Relaxed structures: P21/m ZrSe3(001) on I4/mmm Bi2O2Se(103)

3 cells of ZrSe3(001) on 2 of Bi2O2Se(103), with [010] along [010]; the film is strained by +3.9% and +3.3% in the plane and −1.6% along its normal. The learned potential PET-MAD placed the film on the substrate, for up to three pairs of terminations. DFT then relaxed up to 6 Å on each side of the interface, with the rest of the substrate held and the rest of the film rigid, and the same atoms of each slab alone.

The interface (32 Bi, 32 O, 70 Se and 18 Zr atoms), relaxed in r2SCAN+rVV10:
152
Lattice="3.8845 0 0 0 16.8887 0 0 0 61.44" pbc="T T F"
O 1.914 6.685 6.572
O 3.856 15.13 6.572
Bi 1.919 4.446 7.101
Bi 3.861 12.89 7.101
Se 3.872 1.992 7.366
Bi 3.804 7.522 7.405
Se 1.93 10.436 7.366
Bi 1.862 15.966 7.405
O 3.864 5.377 7.91
O 1.922 13.822 7.91
O 1.933 4.138 9.296
O 3.875 12.583 9.296
Bi 1.938 1.848 9.699
Bi 3.88 10.293 9.699
Se 1.968 7.634 9.93
Se 0.026 16.078 9.93
Bi 3.873 4.982 10.249
Bi 1.931 13.427 10.249
O 3.877 2.798 10.717
O 1.934 11.242 10.717
O 1.942 1.405 12.081
O 0 9.85 12.081
Bi 0 7.597 12.617
Bi 1.942 16.041 12.617
Se 1.942 4.957 12.784
Se 0 13.402 12.784
Bi 0 2.318 12.951
Bi 1.942 10.763 12.951
O 0 0.065 13.487
O 1.942 8.509 13.487
O 0 7.169 14.893
O 1.942 15.614 14.893
Bi 0 4.916 15.428
Bi 1.942 13.361 15.428
Se 1.942 2.277 15.595
Se 0 10.721 15.595
Bi 1.942 8.082 15.763
Bi 0 16.527 15.763
O 1.942 5.829 16.298
O 0 14.274 16.298
O 0 4.489 17.704
O 1.942 12.933 17.704
Bi 0 2.236 18.24
Bi 1.942 10.68 18.24
Se 0 8.041 18.407
Se 1.942 16.485 18.407
Bi 1.942 5.402 18.574
Bi 0 13.846 18.574
O 1.942 3.149 19.11
O 0 11.593 19.11
O 0 1.809 20.516
O 1.942 10.253 20.516
Bi 1.942 8 21.051
Bi 0 16.444 21.051
Se 0 5.361 21.219
Se 1.942 13.805 21.219
Bi 1.942 2.721 21.386
Bi 0 11.166 21.386
O 1.942 0.469 21.922
O 0 8.913 21.922
O 1.881 7.528 23.294
O 0.059 15.978 23.295
Bi 1.821 5.35 23.793
Bi 0.118 13.807 23.796
Se 0.063 2.668 24.102
Se 1.881 11.113 24.088
Bi 2.024 0.036 24.291
Bi 3.803 8.467 24.286
O 3.788 6.186 24.716
O 2.038 14.637 24.727
O 1.793 4.933 26.099
O 0.146 13.388 26.102
Bi 1.588 2.777 26.643
Bi 0.349 11.219 26.606
Se 1.846 8.294 26.659
Se 0.086 16.744 26.651
Bi 3.728 5.87 26.921
Bi 2.092 14.315 26.928
O 2.134 12.071 27.433
O 3.696 3.633 27.473
Se 0.992 2.032 30.127
Se 1.016 5.378 30.151
Se 0.937 7.731 30.239
Se 0.853 10.983 30.182
Se 0.845 13.331 30.184
Se 0.997 16.58 30.217
Zr 2.917 0.893 31.771
Zr 2.904 6.531 31.794
Zr 2.814 12.156 31.783
Se 2.893 3.717 32.689
Se 2.872 9.349 32.703
Se 2.874 14.967 32.702
Se 0.964 0.902 33.724
Se 0.955 6.525 33.736
Se 0.894 12.154 33.729
Zr 0.938 3.714 34.644
Zr 0.938 9.344 34.644
Zr 0.938 14.973 34.644
Se 2.891 2.543 36.236
Se 2.891 8.173 36.236
Se 2.891 13.802 36.236
Se 2.866 4.866 36.271
Se 2.866 10.495 36.271
Se 2.866 16.125 36.271
Se 0.942 1.022 39.454
Se 0.936 3.349 39.497
Se 0.942 6.652 39.454
Se 0.936 8.979 39.497
Se 0.942 12.281 39.454
Se 0.936 14.608 39.497
Zr 2.882 2.173 41.084
Zr 2.882 7.803 41.084
Zr 2.882 13.432 41.084
Se 2.88 4.996 42.014
Se 2.88 10.625 42.014
Se 2.88 16.255 42.014
Se 0.939 2.176 43.031
Se 0.939 7.805 43.031
Se 0.939 13.435 43.031
Zr 0.938 4.996 43.961
Zr 0.938 10.626 43.961
Zr 0.938 16.256 43.961
Se 2.866 0.518 45.589
Se 2.891 3.825 45.553
Se 2.866 6.148 45.589
Se 2.891 9.455 45.553
Se 2.866 11.777 45.589
Se 2.891 15.084 45.553
Se 0.942 2.304 48.772
Se 0.936 4.631 48.814
Se 0.942 7.934 48.772
Se 0.936 10.261 48.814
Se 0.942 13.564 48.772
Se 0.936 15.891 48.814
Zr 2.882 3.455 50.402
Zr 2.882 9.085 50.402
Zr 2.882 14.714 50.402
Se 2.881 0.648 51.344
Se 2.881 6.278 51.344
Se 2.881 11.907 51.344
Se 0.94 3.462 52.341
Se 0.94 9.091 52.341
Se 0.94 14.721 52.341
Zr 0.937 0.655 53.286
Zr 0.937 6.285 53.286
Zr 0.937 11.914 53.286
Se 2.869 1.821 54.885
Se 2.888 5.113 54.887
Se 2.869 7.45 54.885
Se 2.888 10.742 54.887
Se 2.869 13.08 54.885
Se 2.888 16.372 54.887

The strained slab of P21/m ZrSe3(001) alone (54 Se and 18 Zr atoms), relaxed in r2SCAN+rVV10:
72
Lattice="3.8845 0 0 0 16.8887 0 0 0 38.4" pbc="T T F"
Se 0.931 2.078 6.86
Se 0.936 5.363 6.854
Se 0.931 7.708 6.86
Se 0.937 10.993 6.854
Se 0.93 13.338 6.86
Se 0.937 16.623 6.854
Zr 2.876 0.903 8.457
Zr 2.876 6.533 8.457
Zr 2.876 12.163 8.457
Se 2.876 3.721 9.381
Se 2.876 9.351 9.381
Se 2.876 14.98 9.381
Se 0.934 0.903 10.405
Se 0.934 6.533 10.405
Se 0.934 12.162 10.405
Zr 0.934 3.721 11.326
Zr 0.934 9.351 11.326
Zr 0.934 14.98 11.326
Se 2.888 2.55 12.917
Se 2.888 8.18 12.917
Se 2.888 13.809 12.917
Se 2.862 4.872 12.953
Se 2.862 10.502 12.953
Se 2.862 16.131 12.953
Se 0.939 1.029 16.136
Se 0.939 6.659 16.136
Se 0.939 12.288 16.136
Se 0.932 3.356 16.179
Se 0.932 8.986 16.179
Se 0.932 14.615 16.179
Zr 2.878 2.18 17.766
Zr 2.878 7.809 17.766
Zr 2.878 13.439 17.766
Se 2.877 5.003 18.696
Se 2.877 10.632 18.696
Se 2.877 16.262 18.696
Se 0.936 2.182 19.712
Se 0.936 7.812 19.712
Se 0.936 13.442 19.712
Zr 0.934 5.003 20.643
Zr 0.934 10.633 20.643
Zr 0.934 16.262 20.643
Se 2.888 3.832 22.235
Se 2.888 9.462 22.235
Se 2.888 15.091 22.235
Se 2.862 0.525 22.27
Se 2.862 6.154 22.27
Se 2.862 11.784 22.27
Se 0.939 2.311 25.453
Se 0.932 4.638 25.496
Se 0.939 7.941 25.453
Se 0.932 10.268 25.496
Se 0.939 13.57 25.453
Se 0.932 15.897 25.496
Zr 2.878 3.462 27.084
Zr 2.878 9.092 27.084
Zr 2.878 14.721 27.084
Se 2.877 0.655 28.026
Se 2.877 6.285 28.026
Se 2.877 11.914 28.026
Se 0.937 3.469 29.023
Se 0.937 9.098 29.023
Se 0.937 14.728 29.023
Zr 0.933 0.662 29.968
Zr 0.933 6.291 29.968
Zr 0.933 11.921 29.968
Se 2.865 1.827 31.567
Se 2.884 5.12 31.569
Se 2.865 7.457 31.567
Se 2.884 10.749 31.569
Se 2.865 13.087 31.567
Se 2.884 16.379 31.569
